Relaxed structures from a DFT study of perovskite SrTiO3 with 1 La for Sr and 1 Li for Sr in 4 formula units; lowest arrangement found, stress-free

They can include metastable forms, forms that only their symmetry keeps from distorting, and reference structures, such as a clean host or a free molecule. Many lattices were held, and may come from another functional. Learned potentials proposed many of the starting structures, and made any amorphous part.

A crystal, started in the perovskite structure (LaLiSr2Ti4O12), loosely relaxed in PBEsol with the lattice free:
{"group": "Cm", "cell": {"a": 7.712, "b": 7.646, "c": 7.858, "beta": 90.84}, "sites": [["La", "2a", 0.4961, 0, 0.5055], ["Li", "2a", 0.4396, 0.5, 0.074], ["O", "2a", 0.1936, 0, 0.2022], ["O", "2a", 0.2449, 0.5, 0.6997], ["O", "2a", 0.2595, 0, 0.7598], ["O", "2a", 0.2727, 0.5, 0.2715], ["O", "4b", 0.0026, 0.2566, 0.7296], ["O", "4b", 0.2487, 0.2172, 0.4852], ["O", "4b", 0.2617, 0.2894, 0.9921], ["O", "4b", 0.4918, 0.2058, 0.2491], ["Sr", "2a", 0.4881, 0, 0.9999], ["Sr", "2a", 0.4975, 0.5, 0.5082], ["Ti", "4b", 0.236, 0.2457, 0.2484], ["Ti", "4b", 0.2477, 0.2524, 0.763]]}

A crystal, started in the perovskite structure (LaLiSr2Ti4O12), loosely relaxed in PBEsol with the lattice free:
{"group": "Pm", "cell": {"a": 5.466, "b": 7.701, "c": 5.515, "beta": 90.59}, "sites": [["La", "1b", 0.4995, 0.5, 0.4821], ["Li", "1a", 0.0041, 0, 0.8823], ["O", "1a", 0.0421, 0, 0.5122], ["O", "1a", 0.4274, 0, 0.0128], ["O", "1b", 0.5446, 0.5, 0.0049], ["O", "1b", 0.9425, 0.5, 0.5272], ["O", "2c", 0.2337, 0.2868, 0.2511], ["O", "2c", 0.2767, 0.2783, 0.7327], ["O", "2c", 0.718, 0.2403, 0.2915], ["O", "2c", 0.7733, 0.215, 0.7892], ["Sr", "1a", 0.5007, 0, 0.502], ["Sr", "1b", 0.0065, 0.5, 0.9814], ["Ti", "2c", 0.0034, 0.2462, 0.4861], ["Ti", "2c", 0.5089, 0.2412, 0.9902]]}

A crystal, started in the perovskite structure (LaLiSr2Ti4O12), relaxed in PBEsol with the lattice free:
{"group": "Cm", "cell": {"a": 7.795, "b": 7.639, "c": 7.828, "beta": 91.03}, "sites": [["La", "2a", 0.4894, 0, 0.5075], ["Li", "2a", 0.4177, 0.5, 0.0847], ["O", "2a", 0.2074, 0.5, 0.2683], ["O", "2a", 0.2488, 0.5, 0.7077], ["O", "2a", 0.2541, 0, 0.7561], ["O", "2a", 0.3021, 0, 0.2329], ["O", "4b", 0.0017, 0.2056, 0.2422], ["O", "4b", 0.0031, 0.2631, 0.7322], ["O", "4b", 0.255, 0.2259, 0.4895], ["O", "4b", 0.2591, 0.2828, 0.9948], ["Sr", "2a", 0.4921, 0.5, 0.5102], ["Sr", "2a", 0.4973, 0, 0.9962], ["Ti", "4b", 0.232, 0.2421, 0.2498], ["Ti", "4b", 0.2459, 0.252, 0.7629]]}

A crystal, started in the perovskite structure (LaLiSr2Ti4O12), relaxed in r2SCAN+rVV10 with the lattice free:
{"group": "Cm", "cell": {"a": 7.803, "b": 7.652, "c": 7.85, "beta": 90.98}, "sites": [["La", "2a", 0.4909, 0, 0.5069], ["Li", "2a", 0.4189, 0.5, 0.084], ["O", "2a", 0.2085, 0.5, 0.2666], ["O", "2a", 0.249, 0.5, 0.7105], ["O", "2a", 0.2525, 0, 0.7559], ["O", "2a", 0.3005, 0, 0.2333], ["O", "4b", 0.0019, 0.2066, 0.2416], ["O", "4b", 0.0027, 0.2634, 0.7332], ["O", "4b", 0.2541, 0.2279, 0.489], ["O", "4b", 0.2594, 0.2817, 0.9948], ["Sr", "2a", 0.4922, 0.5, 0.5104], ["Sr", "2a", 0.4971, 0, 0.996], ["Ti", "4b", 0.2323, 0.2422, 0.2492], ["Ti", "4b", 0.2462, 0.2518, 0.7637]]}

A crystal, started in the perovskite structure (LaLiSr2Ti4O12), relaxed in LDA with the lattice free:
{"group": "Cm", "cell": {"a": 7.717, "b": 7.576, "c": 7.752, "beta": 90.97}, "sites": [["La", "2a", 0.4905, 0, 0.5063], ["Li", "2a", 0.4172, 0.5, 0.0858], ["O", "2a", 0.2068, 0.5, 0.2682], ["O", "2a", 0.2491, 0.5, 0.7078], ["O", "2a", 0.2527, 0, 0.7563], ["O", "2a", 0.3022, 0, 0.2328], ["O", "4b", 0.0004, 0.2055, 0.2428], ["O", "4b", 0.0024, 0.2639, 0.7324], ["O", "4b", 0.2542, 0.2264, 0.4904], ["O", "4b", 0.2594, 0.2837, 0.9957], ["Sr", "2a", 0.4931, 0.5, 0.5101], ["Sr", "2a", 0.4979, 0, 0.9952], ["Ti", "4b", 0.2329, 0.2424, 0.2487], ["Ti", "4b", 0.2473, 0.2519, 0.762]]}
